Relaxed point defects in Bi2CaSnO6 (R3)

Each is one defect in a periodic cell, named by the atoms that it adds and removes. Nearby atoms may have rearranged, and its site needn't be the most stable one. Unless it was free, the lattice is the bulk crystal's, which may come from another functional.

Sn in place of one O atom (Bi12Ca6O35Sn7, charge -4), loosely relaxed in r2SCAN:
60
Lattice="5.8901 -6.8013 -4.9359 -2.9451 8.5016 -4.9359 5.8901 6.8013 4.9359" pbc="T T T"
O 3.726 -0.068 -8.521
O 3.989 2.852 -8.415
Bi 2.99 4.94 -7.274
Ca 3.001 1.274 -6.987
O 4.954 1.143 -5.858
O 5.442 -1.502 -5.631
O 1.97 6.4 -5.636
O 4.566 5.461 -5.535
Sn 2.148 3.109 -5.111
Bi 3.076 -1.841 -5.019
Bi 5.789 3.594 -4.827
Sn 5.833 0.092 -4.264
Sn 2.993 5.376 -4.045
O 7.241 8.508 -3.652
O 3.702 10.027 -3.51
O 3.762 -3.28 -3.42
O 4.017 -0.302 -3.364
O 3.557 7.189 -3.382
O 7.174 -1.063 -3.31
O 6.106 1.848 -3.274
O 7.157 4.634 -3.312
O 1.142 8.768 -3.307
O 4.569 4.374 -3.087
O 0.809 1.34 -2.972
Bi 3.002 1.614 -2.448
Bi 8.933 1.709 -2.383
Bi 5.799 6.463 -2.445
Bi 0.139 6.759 -2.437
O 1.803 5.074 -2.342
Ca 0.073 3.36 -1.908
Ca 2.98 -1.733 -1.765
Ca 8.756 -1.598 -1.734
Ca 2.889 8.584 -1.719
Ca 5.959 3.351 -1.533
Bi 5.421 10.038 -1.009
O 4.361 12.184 -0.995
O 7.424 6.724 -0.898
O 2.515 0.247 -0.813
O 10.418 1.847 -0.812
O 4.921 7.788 -0.76
O 2.203 10.512 -0.815
O 8.126 0.356 -0.687
O 1.94 2.958 -0.656
O 8.015 2.964 -0.677
O 1.566 7.168 -0.67
O 1.891 13.146 -0.722
O 5.181 5.24 -0.603
O 4.5 2.049 -0.516
Bi 2.651 5.086 -0.203
Bi 5.802 0.142 -0.08
Sn 3.009 11.826 0.595
Sn 2.861 1.675 0.723
Sn 5.972 6.7 0.706
Sn 8.825 1.617 0.885
O 7.24 5.25 1.459
O 4.037 10.577 1.837
O 3.274 3.303 1.863
O 4.326 6.511 1.899
Bi 5.622 3.475 2.368
Bi 5.83 6.734 4.65

Sn in place of one O atom (Bi12Ca6O35Sn7, charge +3, atomic moments summing to 0.7 μB), loosely relaxed in r2SCAN:
60
Lattice="5.8901 -6.8013 -4.9359 -2.9451 8.5016 -4.9359 5.8901 6.8013 4.9359" pbc="T T T"
O 3.663 0.066 -8.294
O 4.162 2.942 -8.191
Bi 2.466 4.412 -7.777
Ca 2.967 1.536 -6.545
O 2.066 6.434 -5.936
O 5.065 1.373 -5.822
O 2.409 3.681 -5.778
O 5.155 -1.365 -5.709
O 4.576 5.791 -5.579
Bi 5.879 3.56 -4.978
Bi 0.042 3.371 -4.906
Bi -2.687 8.491 -4.941
Bi 2.731 8.652 -4.637
Sn 2.942 5.192 -4.362
Sn 5.664 0.189 -4.271
O 3.728 -0.229 -3.549
O 6.383 1.985 -3.49
O 4.199 3.881 -3.444
O 1.172 4.665 -3.41
O 7.053 4.882 -3.42
O 7.273 9.271 -3.256
O 4.196 9.615 -3.307
O 0.646 1.638 -3.193
O 3.226 6.858 -3.187
O 1.218 8.997 -3.132
Bi 8.8 1.71 -2.618
Bi 3.17 11.759 -2.488
Bi 2.84 1.777 -2.403
Bi 0.075 6.752 -2.4
Bi 5.673 6.799 -2.434
Sn 6.674 -1.413 -2.101
Ca 2.916 -1.683 -1.784
Ca 5.823 3.42 -1.761
Ca -0.059 3.41 -1.652
Ca 9.403 -1.74 -1.525
Ca 2.852 8.46 -1.44
O 8.027 0.1 -1.087
O 10.268 1.746 -0.92
O 7.818 2.834 -0.901
O 2.574 13.242 -0.866
O 5.081 5.394 -0.849
O 7.325 6.874 -0.84
O 4.715 11.878 -0.789
O 2.374 0.27 -0.705
O 4.924 8.045 -0.686
O 2.329 10.547 -0.745
O 4.497 1.942 -0.633
O 1.937 2.961 -0.635
O 1.534 6.84 -0.536
Bi 8.692 5.088 -0.108
Bi 3.004 5.093 0.065
Sn 8.742 1.62 0.476
Sn 5.881 6.797 0.703
Sn 3.051 11.902 0.678
Sn 2.963 1.826 0.788
O 9.196 3.396 1.488
O 7.057 5.326 1.504
O 4.095 6.406 1.612
O 4.224 10.501 1.597
O 3.652 3.503 1.711

Sn in place of one O atom (Bi12Ca6O35Sn7, charge +1, atomic moments summing to 0.7 μB), loosely relaxed in r2SCAN:
60
Lattice="5.8901 -6.8013 -4.9359 -2.9451 8.5016 -4.9359 5.8901 6.8013 4.9359" pbc="T T T"
O 3.494 0.025 -8.476
O 4.079 2.95 -8.417
Ca 3.03 1.483 -6.819
Sn 2.763 4.405 -6.254
O 5.225 -1.416 -5.731
O 4.938 1.271 -5.684
O 4.399 5.407 -5.28
O 1.698 5.848 -5.131
Bi 2.945 8.583 -4.86
Bi 5.785 3.405 -4.836
Sn 5.834 0.067 -4.253
Bi 5.956 -3.34 -3.91
Sn 3.073 5.308 -3.628
O 3.595 -3.389 -3.522
O 7.197 8.836 -3.483
O 7.07 -1.364 -3.413
O 4.074 9.839 -3.428
O 4.144 -0.596 -3.319
O 6.352 1.802 -3.281
O 6.934 4.804 -3.332
O 0.735 1.509 -3.167
O 1.286 8.853 -3.22
O 4.142 3.697 -3.125
O 3.672 7.073 -3.026
Bi 2.918 1.548 -2.453
Bi 8.78 1.756 -2.535
O 1.53 4.972 -2.468
Bi 5.982 6.85 -2.487
Bi 0.175 6.782 -2.405
Ca -0.013 3.358 -1.972
Ca 3.02 -1.887 -1.701
Ca 8.686 -1.738 -1.688
Ca 5.875 3.438 -1.604
Ca 2.975 8.649 -1.548
O 10.373 1.81 -0.92
O 7.95 2.97 -0.855
O 4.419 11.807 -0.911
O 2.022 13.195 -0.891
O 2.478 0.104 -0.768
O 8.071 0.272 -0.816
O 2.063 2.77 -0.831
O 5.187 5.494 -0.846
O 7.456 6.972 -0.763
O 2.058 10.544 -0.782
O 1.564 7.098 -0.661
O 4.67 1.838 -0.574
O 5.038 8.234 -0.642
Bi 5.904 10.203 -0.243
Bi 8.844 5.079 -0.073
Bi 2.938 5.154 -0.047
Sn 8.838 1.642 0.555
Sn 2.854 11.875 0.605
Sn 2.997 1.62 0.671
Sn 5.908 6.759 0.686
O 4.086 6.321 1.545
O 3.317 3.422 1.622
O 7.098 5.293 1.567
O 3.922 10.53 1.679
Bi 5.726 3.426 2.376
Bi 5.946 6.74 4.756

Sn in place of one O atom (Bi12Ca6O35Sn7, charge +5, atomic moments summing to 0.7 μB), loosely relaxed in r2SCAN:
60
Lattice="5.8901 -6.8013 -4.9359 -2.9451 8.5016 -4.9359 5.8901 6.8013 4.9359" pbc="T T T"
O 3.574 0.009 -8.196
O 4.165 2.947 -8.162
Sn 0.947 4.201 -6.807
Ca 3.042 1.602 -6.617
O 5.099 1.292 -5.796
O 1.82 5.795 -5.771
O 5.279 -1.375 -5.665
O 4.49 5.302 -5.652
Bi 2.968 -1.595 -5.029
Bi 5.946 3.387 -4.993
Bi -2.778 8.531 -4.903
Sn 5.869 0.063 -4.255
Sn 2.993 5.16 -4.165
Sn 8.761 5.124 -4.138
O 3.586 -3.365 -3.63
O 4.176 3.631 -3.515
O 4.034 9.794 -3.549
O 4.039 -0.293 -3.421
O 6.466 1.826 -3.397
O 6.908 4.88 -3.386
O 7.226 -1.163 -3.286
O 3.486 6.888 -3.31
O 1.278 8.85 -3.286
O 1.39 4.37 -3.183
O 0.465 1.559 -3.08
O 6.928 9.242 -3.035
Bi 6.692 -3.269 -2.733
Bi 8.753 1.578 -2.632
Bi 3.123 11.852 -2.49
Bi 2.847 1.906 -2.405
Bi 0.101 6.76 -2.412
Bi 5.857 6.856 -2.361
Ca 2.988 -1.476 -1.773
Ca 5.9 3.414 -1.725
Ca 2.959 8.55 -1.664
Ca 9.115 -1.656 -1.482
Ca -0.097 3.355 -1.392
O 4.954 11.714 -1.326
O 8.013 2.987 -1.033
O 8.023 0.259 -0.925
O 10.351 1.574 -0.915
O 5.236 5.411 -0.85
O 2.486 13.201 -0.812
O 2.229 0.28 -0.704
O 4.497 1.89 -0.71
O 1.624 6.95 -0.734
O 7.418 7.039 -0.695
O 2.487 10.54 -0.664
O 1.98 2.932 -0.628
O 4.89 8.042 -0.551
Bi 5.846 0.043 -0.002
Bi 2.944 5.203 -0.005
Sn 8.759 1.682 0.375
Bi 5.735 9.901 0.457
Sn 2.997 1.667 0.732
Sn 5.9 6.659 0.744
O 7.176 5.299 1.558
O 4.135 6.202 1.624
O 3.007 3.417 1.838
O 4.16 10.629 1.761

Sn in place of one O atom (Bi12Ca6O35Sn7, charge -1, atomic moments summing to 0.7 μB), loosely relaxed in r2SCAN:
60
Lattice="5.8901 -6.8013 -4.9359 -2.9451 8.5016 -4.9359 5.8901 6.8013 4.9359" pbc="T T T"
O 3.575 0.128 -8.371
O 4.15 2.995 -8.397
Bi 2.52 4.651 -7.288
Ca 3.014 1.687 -6.642
O 4.902 -1.12 -5.998
O 5.151 1.643 -5.983
O 4.359 5.23 -5.727
O 1.731 5.969 -5.586
O 2.402 3.174 -4.982
Bi 5.966 3.607 -4.928
Bi 2.994 8.448 -4.935
Bi 0.1 3.369 -4.788
Sn 5.614 0.347 -4.524
Sn 2.952 5.043 -4.179
O 3.68 -0.054 -3.678
O 6.429 1.977 -3.51
O 3.388 -3.363 -3.388
O 3.431 6.856 -3.35
O 1.32 8.857 -3.406
O 4.101 9.663 -3.406
O 7.188 4.864 -3.281
O 7.146 8.891 -3.291
Sn 6.686 -1.571 -3.161
O 0.512 1.739 -3.198
O 4.341 3.944 -3.198
O 1.148 4.711 -3.134
Bi 0.113 6.802 -2.687
Bi 2.861 1.886 -2.599
Bi 8.904 1.651 -2.464
Bi 3.078 11.85 -2.47
Bi 5.931 6.777 -2.415
Ca 2.96 -1.627 -1.775
Ca 5.918 3.364 -1.684
Ca 2.947 8.462 -1.655
Ca 9.039 -1.846 -1.575
Ca -0.064 3.575 -1.502
O 2.272 0.327 -0.86
O 1.486 6.874 -0.935
O 8.282 0.168 -0.798
O 4.543 1.78 -0.849
O 10.389 1.893 -0.795
O 7.896 2.819 -0.825
O 7.469 7.026 -0.786
O 2.398 10.469 -0.767
O 4.617 12.048 -0.78
O 2.216 13.129 -0.839
O 2.055 3.05 -0.735
O 5.489 5.368 -0.747
O 4.984 8.056 -0.705
Bi 0.119 0.033 -0.059
Bi 3.014 5.074 -0.054
Bi 8.658 5.178 -0.113
Sn 8.834 1.632 0.621
Sn 3.025 1.717 0.601
Sn 5.881 6.811 0.723
Sn 3.075 11.918 0.657
O 3.707 3.396 1.579
O 7.097 5.444 1.618
O 4.149 6.38 1.683
O 4.216 10.532 1.66

Sn in place of one O atom (Bi12Ca6O35Sn7, charge -3, atomic moments summing to 0.8 μB), loosely relaxed in r2SCAN:
60
Lattice="5.8901 -6.8013 -4.9359 -2.9451 8.5016 -4.9359 5.8901 6.8013 4.9359" pbc="T T T"
O 3.627 -0.015 -8.506
O 4.025 2.89 -8.362
Bi 2.96 4.878 -7.239
Ca 2.956 1.328 -6.963
O 4.933 1.186 -5.851
O 5.357 -1.468 -5.687
O 4.531 5.411 -5.6
O 1.968 6.409 -5.598
Sn 2.146 3.08 -4.989
Bi 5.801 3.565 -4.835
Sn 5.805 0.074 -4.285
Sn 2.983 5.378 -4.029
O 7.18 8.713 -3.62
O 3.979 9.934 -3.496
O 3.601 -3.421 -3.372
O 7.136 -1.157 -3.392
O 3.606 7.16 -3.355
O 4.01 -0.357 -3.348
O 6.092 1.823 -3.289
O 7.15 4.654 -3.32
O 1.221 8.813 -3.271
O 4.591 4.424 -3.093
O 0.813 1.279 -2.879
Bi 8.941 1.701 -2.537
Bi 2.982 1.565 -2.41
Bi 5.79 6.434 -2.42
Bi 0.121 6.806 -2.439
O 1.754 5.114 -2.34
Ca 0.078 3.388 -1.936
Ca 8.745 -1.625 -1.782
Ca 2.981 -1.762 -1.735
Ca 2.939 8.571 -1.695
Ca 5.938 3.33 -1.564
O 10.401 1.869 -0.901
Bi 5.442 10.052 -0.889
O 4.382 12.18 -0.919
O 8.122 0.348 -0.838
O 8.003 2.992 -0.79
O 7.461 6.718 -0.836
O 2.221 10.505 -0.806
O 1.921 13.177 -0.787
O 2.491 0.215 -0.736
O 1.962 2.951 -0.657
O 1.546 7.179 -0.675
O 4.934 7.823 -0.684
O 5.223 5.25 -0.617
O 4.549 2.011 -0.479
Bi 2.645 5.09 -0.221
Bi 5.84 0.119 -0.053
Bi 8.901 4.984 -0.056
Sn 8.839 1.656 0.631
Sn 2.99 11.854 0.603
Sn 5.964 6.699 0.737
Sn 2.902 1.687 0.752
O 7.187 5.235 1.523
O 4.07 10.563 1.746
O 3.337 3.337 1.835
O 4.273 6.538 1.864
Bi 5.666 3.464 2.397
Bi 5.856 6.776 4.67

Sn in place of one Ca atom (Bi12Ca5O36Sn7, charge +2), loosely relaxed in r2SCAN:
60
Lattice="5.8901 -6.8013 -4.9359 -2.9451 8.5016 -4.9359 5.8901 6.8013 4.9359" pbc="T T T"
O 3.394 0.151 -8.231
O 4.066 2.876 -8.214
Bi 2.965 5.09 -7.399
Sn 2.943 1.698 -6.775
O 4.732 1.27 -5.857
O 2.419 3.444 -5.831
O 5.205 -1.407 -5.731
O 4.503 5.215 -5.721
O 2.031 6.203 -5.73
Bi 2.937 -1.673 -4.919
Bi 5.878 3.396 -4.926
Bi 2.974 8.514 -4.879
Sn 5.85 -0.017 -4.282
Sn 2.983 5.066 -4.259
Sn 8.805 5.124 -4.258
O 3.498 -3.317 -3.366
O 7.136 -1.369 -3.371
O 6.383 1.728 -3.377
O 7.002 4.695 -3.384
O 4.117 9.772 -3.351
O 4.096 -0.408 -3.335
O 0.512 1.792 -3.343
O 4.204 3.736 -3.324
O 1.199 4.666 -3.348
O 3.514 6.828 -3.317
O 1.244 8.825 -3.316
O 7.262 8.903 -3.292
Bi 0.007 6.776 -2.484
Bi 5.847 6.814 -2.478
Bi 2.966 1.696 -2.431
Bi 8.841 1.695 -2.441
Bi 2.951 11.929 -2.429
Ca 2.968 -1.702 -1.679
Ca 8.826 -1.702 -1.662
Ca 0.005 3.411 -1.668
Ca 5.906 3.393 -1.676
Ca 2.929 8.513 -1.65
O 7.587 7.179 -0.899
O 2.296 0.273 -0.757
O 4.503 1.836 -0.762
O 10.397 1.828 -0.795
O 7.961 2.963 -0.8
O 5.4 5.444 -0.811
O 1.431 7.017 -0.814
O 5.001 8.093 -0.791
O 2.285 10.531 -0.811
O 4.47 12.111 -0.752
O 2.044 13.209 -0.781
O 8.21 0.282 -0.748
O 2.022 2.941 -0.714
Bi 5.873 10.206 0.032
Bi 2.931 5.063 0.065
Sn 2.952 1.664 0.698
Sn 8.863 1.72 0.675
Sn 5.885 6.852 0.664
O 3.464 3.449 1.6
O 7.159 5.559 1.587
O 4.108 6.374 1.593
O 4.194 10.589 1.58
Bi 5.902 6.806 4.813

Sn in place of one Bi atom (Bi11Ca6O36Sn7, charge +1), loosely relaxed in r2SCAN:
60
Lattice="5.8901 -6.8013 -4.9359 -2.9451 8.5016 -4.9359 5.8901 6.8013 4.9359" pbc="T T T"
Sn 2.948 1.725 -9.679
O 3.561 0.17 -8.294
O 3.989 3.031 -8.299
Ca 2.965 1.733 -6.562
O 5.304 -1.425 -5.699
O 5.015 1.288 -5.69
O 2.317 3.748 -5.733
O 2.052 6.442 -5.713
O 4.55 5.275 -5.646
Bi 3.013 -1.653 -4.925
Bi 5.898 3.475 -4.922
Bi 2.917 8.475 -4.928
Sn 5.929 0.022 -4.255
Sn 2.935 5.125 -4.255
O 3.595 -3.349 -3.385
O 0.507 1.784 -3.398
O 7.06 4.766 -3.38
O 1.191 8.867 -3.398
O 7.185 -1.288 -3.304
O 4.124 -0.374 -3.347
O 6.565 1.748 -3.284
O 4.151 3.719 -3.296
O 1.159 4.678 -3.333
O 3.437 6.896 -3.328
O 7.177 8.792 -3.339
O 4.138 9.952 -3.344
Bi 5.899 -3.346 -2.451
Bi 8.776 1.606 -2.524
Bi 2.891 1.824 -2.538
Bi 5.894 6.8 -2.451
Bi 0.052 6.803 -2.416
Ca 8.939 -1.705 -1.67
Ca 2.922 -1.594 -1.679
Ca -0.069 3.348 -1.688
Ca 5.934 3.358 -1.652
Ca 2.933 8.6 -1.692
O 4.386 1.73 -0.879
O 2.019 2.975 -0.857
O 8.126 2.961 -0.86
O 2.203 10.707 -0.886
O 4.492 12.08 -0.882
O 8.2 0.292 -0.809
O 5.264 5.356 -0.799
O 1.587 7.022 -0.768
O 7.439 6.959 -0.814
O 4.962 8.077 -0.802
O 1.901 0.252 -0.725
O 10.641 1.544 -0.705
O 2.203 13.583 -0.703
Bi 2.953 5.105 0.013
Bi 5.871 10.213 0.012
Sn 2.846 1.69 0.615
Sn 8.934 1.677 0.631
Sn 5.895 6.802 0.642
Sn 2.963 12.042 0.609
O 3.44 3.432 1.539
O 7.184 5.46 1.544
O 4.11 6.352 1.55
O 4.17 10.635 1.515
Bi 6.026 3.414 2.358
